Relaxed structures from a DFT study of H2O adsorbed on GaAs(110), with one OH on each top Ga and one H on each top As

They can include metastable forms and reference structures, such as a clean host or a free molecule. Learned potentials proposed many of the starting structures, and made any amorphous part.

A slab (As30Ga30H26O13), relaxed in r2SCAN+rVV10 with the first 42 atoms held:
99
Lattice="11.9803 0 0 0 11.2952 0 0 0 29" pbc="T T F"
H 0.693 4.458 5.005
H 4.683 4.457 5.003
H 8.671 4.458 5
H 0.688 10.106 5.002
H 4.677 10.106 5
H 8.676 10.107 5.001
O 3.862 4.509 5.504
O 7.853 4.507 5.505
O 11.853 4.505 5.507
O 3.858 10.156 5.505
O 7.857 10.155 5.505
O 11.848 10.156 5.504
H 2.028 2.266 5.864
H 6.022 2.264 5.863
H 10.014 2.266 5.864
H 2.027 7.912 5.863
H 6.022 7.912 5.863
H 10.016 7.911 5.863
Ga 0.007 5.607 6.942
Ga 4 5.609 6.94
Ga 7.993 5.608 6.941
Ga 0.006 11.257 6.94
Ga 3.999 11.257 6.94
Ga 7.994 11.256 6.94
As 2.003 1.36 7.065
As 5.997 1.359 7.064
As 9.991 1.36 7.066
As 2.004 7.007 7.065
As 5.997 7.007 7.065
As 9.991 7.006 7.065
Ga 1.995 2.848 9.015
Ga 5.989 2.847 9.014
Ga 9.982 2.848 9.015
As 0 4.254 8.992
As 3.993 4.253 8.988
As 7.986 4.253 8.988
Ga 1.995 8.495 9.015
Ga 5.989 8.495 9.014
Ga 9.983 8.493 9.014
As -0.001 9.901 8.988
As 3.993 9.901 8.988
As 7.987 9.9 8.988
Ga 7.987 0 10.994
As 1.996 1.412 10.997
As 5.99 1.415 10.985
As 9.983 1.412 10.993
Ga 0.003 5.64 11.004
Ga 3.979 5.655 10.988
Ga 7.994 5.664 10.982
As 1.99 7.072 11
As 5.986 7.062 10.993
As 9.992 7.068 10.993
Ga 0.001 11.292 10.995
Ga 3.99 11.293 10.996
Ga 5.993 2.905 12.914
Ga 1.997 2.807 13.002
Ga 9.973 2.833 12.977
As 0.001 4.224 13.002
As 3.972 4.255 12.987
As 8.002 4.275 12.983
Ga 1.988 8.49 12.992
Ga 5.991 8.491 12.973
Ga 9.99 8.499 12.973
As 0.002 9.907 13.006
As 3.994 9.896 13.006
As 7.987 9.9 13.003
As 9.975 1.348 14.934
As 6.005 1.454 14.853
As 1.995 6.987 14.934
As 5.991 6.997 14.918
As 9.997 7.008 14.916
Ga 4.068 0.007 15.016
As 1.998 1.305 14.971
Ga 0.001 5.588 15.037
Ga 3.995 5.595 15.042
Ga 7.996 5.615 15.043
Ga 7.941 11.294 15.027
Ga 11.949 11.215 15.093
H 6.023 2.332 16.073
H 9.992 2.26 16.13
H 6.003 7.899 16.121
H 10.053 7.918 16.116
H 2.043 2.234 16.155
H 1.985 7.855 16.166
O 3.886 4.479 16.468
O 7.871 4.521 16.485
O 11.818 4.479 16.466
O 11.692 10.121 16.494
O 4.298 10.255 16.502
O 7.54 10.27 16.481
H 5.231 10.202 16.751
H 8.713 4.43 16.943
H 0.625 4.476 17.02
H 4.705 4.454 16.974
H 0.541 9.899 16.959
H 8.314 9.991 16.981
H 2.982 9.744 17.409
O 2.114 9.441 17.77
H 2.142 9.619 18.713

A slab (As30Ga30H26O13), relaxed in r2SCAN+rVV10 with the first 42 atoms held:
99
Lattice="11.9803 0 0 0 11.2952 0 0 0 29" pbc="T T F"
H 0.693 4.458 5.005
H 4.683 4.457 5.003
H 8.671 4.458 5
H 0.688 10.106 5.002
H 4.677 10.106 5
H 8.676 10.107 5.001
O 3.862 4.509 5.504
O 7.853 4.507 5.505
O 11.853 4.505 5.507
O 3.858 10.156 5.505
O 7.857 10.155 5.505
O 11.848 10.156 5.504
H 2.028 2.266 5.864
H 6.022 2.264 5.863
H 10.014 2.266 5.864
H 2.027 7.912 5.863
H 6.022 7.912 5.863
H 10.016 7.911 5.863
Ga 0.007 5.607 6.942
Ga 4 5.609 6.94
Ga 7.993 5.608 6.941
Ga 0.006 11.257 6.94
Ga 3.999 11.257 6.94
Ga 7.994 11.256 6.94
As 2.003 1.36 7.065
As 5.997 1.359 7.064
As 9.991 1.36 7.066
As 2.004 7.007 7.065
As 5.997 7.007 7.065
As 9.991 7.006 7.065
Ga 1.995 2.848 9.015
Ga 5.989 2.847 9.014
Ga 9.982 2.848 9.015
As 0 4.254 8.992
As 3.993 4.253 8.988
As 7.986 4.253 8.988
Ga 1.995 8.495 9.015
Ga 5.989 8.495 9.014
Ga 9.983 8.493 9.014
As -0.001 9.901 8.988
As 3.993 9.901 8.988
As 7.987 9.9 8.988
Ga 7.99 0.017 10.981
As 2.013 1.392 10.967
As 5.968 1.388 10.972
As 9.992 1.412 10.989
Ga 0.006 5.668 10.988
Ga 3.995 5.667 10.975
Ga 7.978 5.655 10.996
As 2.007 7.081 11.014
As 5.983 7.083 10.998
As 9.98 7.059 10.991
Ga 0.008 11.287 11.003
Ga 3.983 11.214 11.063
Ga 2 2.848 12.904
Ga 5.986 2.823 12.928
Ga 5.87 8.635 12.894
Ga 9.981 2.822 12.976
As 4.002 4.244 12.977
As 7.985 4.238 13.003
As 11.975 4.237 12.975
Ga 2.129 8.544 12.987
Ga 9.981 8.485 12.967
As 0.031 9.843 12.987
As 7.978 9.883 12.954
As 3.979 10.106 13.226
As 5.986 7.126 14.809
As 9.99 1.286 14.907
As 2.039 6.958 14.932
As 9.989 6.982 14.924
As 1.874 1.528 14.953
As 6.081 1.457 14.974
Ga 0.015 5.573 15.009
Ga 4.09 5.621 14.997
Ga 7.917 5.677 14.994
Ga 0.044 11.196 15.008
Ga 7.97 11.184 15.005
H 6.553 2.512 15.949
H 1.368 2.588 15.907
Ga 3.958 0.865 15.977
H 10.022 2.18 16.122
H 10.01 7.89 16.127
H 5.998 7.955 16.066
H 2.046 7.829 16.163
O 11.93 4.412 16.42
O 4.493 4.58 16.497
O 7.456 4.754 16.514
O 7.83 10.111 16.465
O 0.072 10.168 16.504
H 5.451 4.66 16.668
H 8.173 4.264 16.927
H 0.956 10.159 16.891
H 4.166 3.288 17.006
H 8.643 10.09 16.98
O 3.655 10.69 16.973
H 4.467 10.25 17.246
H 0.011 4.867 17.265
O 4.049 2.307 17.384
H 3.321 2.296 18.014

A slab (As30Ga30H26O13), relaxed in r2SCAN+rVV10 with the first 42 atoms held:
99
Lattice="11.9803 0 0 0 11.2952 0 0 0 29" pbc="T T F"
H 0.693 4.458 5.005
H 4.683 4.457 5.003
H 8.671 4.458 5
H 0.688 10.106 5.002
H 4.677 10.106 5
H 8.676 10.107 5.001
O 3.862 4.509 5.504
O 7.853 4.507 5.505
O 11.853 4.505 5.507
O 3.858 10.156 5.505
O 7.857 10.155 5.505
O 11.848 10.156 5.504
H 2.028 2.266 5.864
H 6.022 2.264 5.863
H 10.014 2.266 5.864
H 2.027 7.912 5.863
H 6.022 7.912 5.863
H 10.016 7.911 5.863
Ga 0.007 5.607 6.942
Ga 4 5.609 6.94
Ga 7.993 5.608 6.941
Ga 0.006 11.257 6.94
Ga 3.999 11.257 6.94
Ga 7.994 11.256 6.94
As 2.003 1.36 7.065
As 5.997 1.359 7.064
As 9.991 1.36 7.066
As 2.004 7.007 7.065
As 5.997 7.007 7.065
As 9.991 7.006 7.065
Ga 1.995 2.848 9.015
Ga 5.989 2.847 9.014
Ga 9.982 2.848 9.015
As 0 4.254 8.992
As 3.993 4.253 8.988
As 7.986 4.253 8.988
Ga 1.995 8.495 9.015
Ga 5.989 8.495 9.014
Ga 9.983 8.493 9.014
As -0.001 9.901 8.988
As 3.993 9.901 8.988
As 7.987 9.9 8.988
Ga 7.987 0.004 10.991
As 1.995 1.399 10.986
As 5.984 1.408 10.982
As 9.991 1.402 11.001
Ga 0.005 5.647 11
Ga 3.962 5.68 10.965
Ga 8.004 5.68 10.972
As 1.98 7.093 11.017
As 5.984 7.066 10.989
As 9.998 7.084 10.996
Ga 0.007 11.271 11.015
Ga 3.986 11.276 11.006
Ga 1.996 2.867 12.926
Ga 5.984 2.969 12.853
As 3.963 4.295 12.947
Ga 9.979 2.833 12.979
As 11.971 4.246 13.003
As 8.015 4.286 12.965
Ga 5.991 8.464 12.994
Ga 9.995 8.497 12.994
As 3.971 9.846 13.012
As 0.037 9.867 13.035
As 7.979 9.886 12.998
Ga 1.988 8.347 13.143
As 6.001 1.545 14.801
Ga 4.058 0.131 14.855
As 1.993 1.4 14.907
As 5.949 6.927 14.908
As 10.03 6.976 14.902
As 9.931 1.319 14.959
Ga 0.139 5.623 15.041
Ga 3.842 5.608 15.021
Ga 8.005 5.614 15.033
Ga 7.847 11.292 14.992
Ga 11.978 11.279 15.027
As 2 7.141 15.247
H 5.955 2.381 16.047
H 2.072 2.308 16.103
H 5.97 7.845 16.106
H 10.023 7.894 16.102
H 9.969 2.238 16.151
O 3.916 4.339 16.336
O 11.82 4.405 16.374
O 7.232 10.33 16.448
O 7.958 4.519 16.482
O 4.412 10.58 16.546
H 7.745 9.54 16.646
O 0.127 10.315 16.598
H 5.346 10.313 16.695
H 8.841 4.413 16.855
H 4.653 4.475 16.939
H 3.642 10.042 17.032
H 0.484 4.495 17.083
H 2.393 8.567 17.112
H 1.625 9.873 17.285
H 11.467 10.602 17.255
O 2.471 9.432 17.564

A slab (As30Ga30H26O13), relaxed in r2SCAN+rVV10 with the first 42 atoms held:
99
Lattice="11.9803 0 0 0 11.2952 0 0 0 29" pbc="T T F"
H 0.693 4.458 5.005
H 4.683 4.457 5.003
H 8.671 4.458 5
H 0.688 10.106 5.002
H 4.677 10.106 5
H 8.676 10.107 5.001
O 3.862 4.509 5.504
O 7.853 4.507 5.505
O 11.853 4.505 5.507
O 3.858 10.156 5.505
O 7.857 10.155 5.505
O 11.848 10.156 5.504
H 2.028 2.266 5.864
H 6.022 2.264 5.863
H 10.014 2.266 5.864
H 2.027 7.912 5.863
H 6.022 7.912 5.863
H 10.016 7.911 5.863
Ga 0.007 5.607 6.942
Ga 4 5.609 6.94
Ga 7.993 5.608 6.941
Ga 0.006 11.257 6.94
Ga 3.999 11.257 6.94
Ga 7.994 11.256 6.94
As 2.003 1.36 7.065
As 5.997 1.359 7.064
As 9.991 1.36 7.066
As 2.004 7.007 7.065
As 5.997 7.007 7.065
As 9.991 7.006 7.065
Ga 1.995 2.848 9.015
Ga 5.989 2.847 9.014
Ga 9.982 2.848 9.015
As 0 4.254 8.992
As 3.993 4.253 8.988
As 7.986 4.253 8.988
Ga 1.995 8.495 9.015
Ga 5.989 8.495 9.014
Ga 9.983 8.493 9.014
As -0.001 9.901 8.988
As 3.993 9.901 8.988
As 7.987 9.9 8.988
Ga 7.984 0.006 10.989
As 1.998 1.396 10.983
As 5.983 1.409 10.981
As 9.991 1.402 11.001
Ga 0.005 5.647 11.002
Ga 3.963 5.684 10.962
Ga 8.003 5.68 10.971
As 1.98 7.094 11.021
As 5.986 7.067 10.993
As 9.997 7.085 10.993
Ga 0.009 11.275 11.011
Ga 3.989 11.27 11.011
Ga 1.991 2.861 12.924
Ga 5.991 2.965 12.854
As 3.963 4.281 12.933
Ga 9.976 2.832 12.981
As 11.97 4.246 13.007
As 8.017 4.288 12.965
Ga 5.998 8.449 13.011
Ga 9.995 8.52 12.975
As 3.978 9.839 13.02
As 0.042 9.874 13.03
As 7.973 9.893 12.997
Ga 1.988 8.349 13.149
As 6.002 1.554 14.81
Ga 4.063 0.135 14.856
As 1.992 1.396 14.905
As 5.954 6.896 14.922
As 10.028 7.009 14.876
Ga 7.845 0.001 14.994
As 9.93 1.319 14.962
Ga 0.115 5.639 15.037
Ga 3.828 5.583 14.994
Ga 8.034 5.608 15.041
Ga 11.976 11.279 15.028
As 2 7.132 15.252
H 5.935 2.407 16.044
H 2.075 2.314 16.093
H 5.96 7.818 16.119
H 10.029 7.919 16.082
H 9.961 2.237 16.154
O 3.917 4.255 16.253
O 11.705 4.447 16.378
O 7.231 10.322 16.443
O 8.155 4.508 16.477
O 4.423 10.588 16.55
H 7.73 9.517 16.616
O 0.138 10.317 16.598
H 5.359 10.317 16.69
H 9.078 4.455 16.758
H 3.659 10.044 17.031
H 0.338 4.523 17.115
H 4.168 4.579 17.123
H 2.397 8.57 17.096
H 11.449 10.567 17.242
H 1.637 9.875 17.294
O 2.482 9.427 17.562
